Relaxed surfaces of CaB2C6 (P6/mmm)

Miller indices refer to the conventional cell with roughly a = 5.2 Å, c = 4.5 Å. A slab's termination, or an adsorbate's site, needn't be the most stable one. Unless it was free, the lattice is the bulk crystal's, which may come from another functional.

A (0001) slab (8 B, 24 C and 4 Ca atoms), relaxed in RPBE:
36
Lattice="5.2324 0 0 0 9.0628 0 0 0 24.0487" pbc="T T F"
Ca 0 0 7.777
B 0 3.03 9.745
C 2.616 3.08 9.71
C 1.358 3.806 9.704
C 3.875 3.806 9.704
C 1.358 5.257 9.704
C 3.875 5.257 9.704
B 0 6.033 9.745
C 2.616 5.983 9.71
C 1.278 0.738 9.818
C 3.955 0.738 9.818
C 0 1.479 9.814
B 2.616 1.519 9.772
B 2.616 7.543 9.772
C 0 7.584 9.814
C 1.278 8.325 9.818
C 3.955 8.325 9.818
Ca 2.616 4.531 11.995
Ca 0 0 12.054
C 2.616 3.053 14.234
C 1.339 3.794 14.23
C 3.894 3.794 14.23
C 1.339 5.269 14.23
C 3.894 5.269 14.23
C 2.616 6.01 14.234
C 1.259 0.726 14.344
C 3.974 0.726 14.344
C 0 1.452 14.339
B 2.616 1.502 14.303
B 0 3.012 14.277
B 0 6.051 14.277
C 0 7.611 14.339
B 2.616 7.561 14.303
C 1.259 8.337 14.344
C 3.974 8.337 14.344
Ca 2.616 4.531 16.271

A (0001) slab with H added as an adsorbate (8 B, 24 C, 4 Ca and 1 H atoms), relaxed in RPBE with the first 19 atoms held:
37
Lattice="5.2324 0 0 0 9.0628 0 0 0 24.0487" pbc="T T F"
Ca 0 0 6.527
B 2.616 1.519 8.522
B 0 3.03 8.495
C 2.616 3.08 8.46
C 1.358 3.806 8.454
C 3.875 3.806 8.454
C 1.358 5.257 8.454
C 3.875 5.257 8.454
B 0 6.033 8.495
C 2.616 5.983 8.46
B 2.616 7.543 8.522
C 1.278 0.738 8.568
C 3.955 0.738 8.568
C 0 1.479 8.564
C 0 7.584 8.564
C 1.278 8.325 8.568
C 3.955 8.325 8.568
Ca 2.616 4.531 10.745
Ca 0 0 10.804
B 2.609 1.504 13.05
B 5.226 3.015 13.008
C 2.609 3.062 13.007
C 1.338 3.798 12.981
C 3.88 3.798 12.995
C 1.338 5.265 12.981
C 3.88 5.265 12.995
C 2.609 6.001 13.007
B 5.226 6.048 13.008
B 2.609 7.559 13.05
C 1.251 0.726 13.074
C 3.967 0.726 13.074
C 5.225 1.452 13.062
C 5.225 7.611 13.062
C 1.251 8.336 13.074
C 3.967 8.336 13.074
Ca 2.544 4.531 15.263
H 0.625 4.531 16.217

A (0001) slab with H added as an adsorbate (8 B, 24 C, 4 Ca and 1 H atoms), relaxed in RPBE with the first 19 atoms held:
37
Lattice="5.2324 0 0 0 9.0628 0 0 0 24.0487" pbc="T T F"
Ca 0 0 6.527
B 2.616 1.519 8.522
B 0 3.03 8.495
C 2.616 3.08 8.46
C 1.358 3.806 8.454
C 3.875 3.806 8.454
C 1.358 5.257 8.454
C 3.875 5.257 8.454
B 0 6.033 8.495
C 2.616 5.983 8.46
B 2.616 7.543 8.522
C 1.278 0.738 8.568
C 3.955 0.738 8.568
C 0 1.479 8.564
C 0 7.584 8.564
C 1.278 8.325 8.568
C 3.955 8.325 8.568
Ca 2.616 4.531 10.745
Ca 0 0 10.804
B 0 3.016 13.01
C 2.616 3.063 13.009
C 1.345 3.798 12.984
C 3.887 3.798 12.984
C 1.345 5.264 12.984
C 3.887 5.264 12.984
B 0 6.047 13.01
C 2.616 6 13.009
C 1.258 0.726 13.079
C 3.974 0.726 13.079
C 0 1.453 13.066
B 2.616 1.504 13.055
C 0 7.61 13.066
B 2.616 7.559 13.055
C 1.258 8.336 13.079
C 3.974 8.336 13.079
Ca 2.616 4.531 15.248
H 0 4.531 15.996
